Relaxed crystal structures

Ti2Fe3Sn (P-3m1), relaxed in r2SCAN:
{"group": "P-3m1", "cell": {"a": 4.323, "c": 5.363}, "sites": [["Sn", "1a", 0, 0, 0], ["Ti", "2d", "1/3", "2/3", 0.3232], ["Fe", "1b", 0, 0, 0.5], ["Fe", "2d", "1/3", "2/3", 0.7957]]}

Ti2Fe3Sn (P-3m1), no spin, relaxed in r2SCAN:
{"group": "P-3m1", "cell": {"a": 4.192, "c": 5.203}, "sites": [["Sn", "1a", 0, 0, 0], ["Ti", "2d", "1/3", "2/3", 0.3293], ["Fe", "1b", 0, 0, 0.5], ["Fe", "2d", "1/3", "2/3", 0.8136]]}

Ti2NbCu (Fm-3m), relaxed in r2SCAN:
{"group": "Fm-3m", "cell": {"a": 6.288}, "sites": [["Nb", "4a", 0, 0, 0], ["Cu", "4b", 0.5, 0.5, 0.5], ["Ti", "8c", 0.25, 0.25, 0.25]]}

HfTiNi (Fmmm), relaxed in r2SCAN:
{"group": "Fmmm", "cell": {"a": 8.44, "b": 9.138, "c": 5.04}, "sites": [["Hf", "8g", 0.1675, 0, 0], ["Ti", "8h", 0, 0.344, 0], ["Ni", "8f", 0.25, 0.25, 0.25]]}

HfTiNi (Ima2), relaxed in r2SCAN:
{"group": "Ima2", "cell": {"a": 5.111, "b": 6.947, "c": 5.477}, "sites": [["Hf", "4b", 0.25, 0.1341, 0.163], ["Ti", "4b", 0.25, 0.7952, 0.8479], ["Ni", "4a", 0, 0, 0.5743]]}

ZrTiNi (Imma), relaxed in r2SCAN:
{"group": "Imma", "cell": {"a": 5.455, "b": 5.197, "c": 6.955}, "sites": [["Zr", "4e", 0, 0.25, 0.6341], ["Ti", "4c", 0.25, 0.25, 0.25], ["Ni", "4a", 0, 0, 0]]}

Ti3Mo2Zn (P-3m1), relaxed in r2SCAN:
{"group": "P-3m1", "cell": {"a": 4.44, "c": 5.446}, "sites": [["Zn", "1a", 0, 0, 0], ["Mo", "2d", "1/3", "2/3", 0.3166], ["Ti", "1b", 0, 0, 0.5], ["Ti", "2d", "1/3", "2/3", 0.8121]]}

Ti3Mo2Zn (P4/mmm), relaxed in r2SCAN:
{"group": "P4/mmm", "cell": {"a": 3.209, "c": 9.173}, "sites": [["Zn", "1a", 0, 0, 0], ["Ti", "2h", 0.5, 0.5, 0.1757], ["Mo", "2g", 0, 0, 0.3271], ["Ti", "1d", 0.5, 0.5, 0.5]]}

Ti3Mo2Cd (P-3m1), relaxed in r2SCAN:
{"group": "P-3m1", "cell": {"a": 4.511, "c": 5.593}, "sites": [["Cd", "1a", 0, 0, 0], ["Mo", "2d", "1/3", "2/3", 0.3206], ["Ti", "1b", 0, 0, 0.5], ["Ti", "2d", "1/3", "2/3", 0.7988]]}

Ti3Re2Ni (P-3m1), relaxed in r2SCAN:
{"group": "P-3m1", "cell": {"a": 4.339, "c": 5.324}, "sites": [["Ni", "1a", 0, 0, 0], ["Re", "2d", "1/3", "2/3", 0.3267], ["Ti", "1b", 0, 0, 0.5], ["Ti", "2d", "1/3", "2/3", 0.831]]}

Ti3W2Zn (P-3m1), relaxed in r2SCAN:
{"group": "P-3m1", "cell": {"a": 4.462, "c": 5.443}, "sites": [["Zn", "1a", 0, 0, 0], ["W", "2d", "1/3", "2/3", 0.3221], ["Ti", "1b", 0, 0, 0.5], ["Ti", "2d", "1/3", "2/3", 0.816]]}
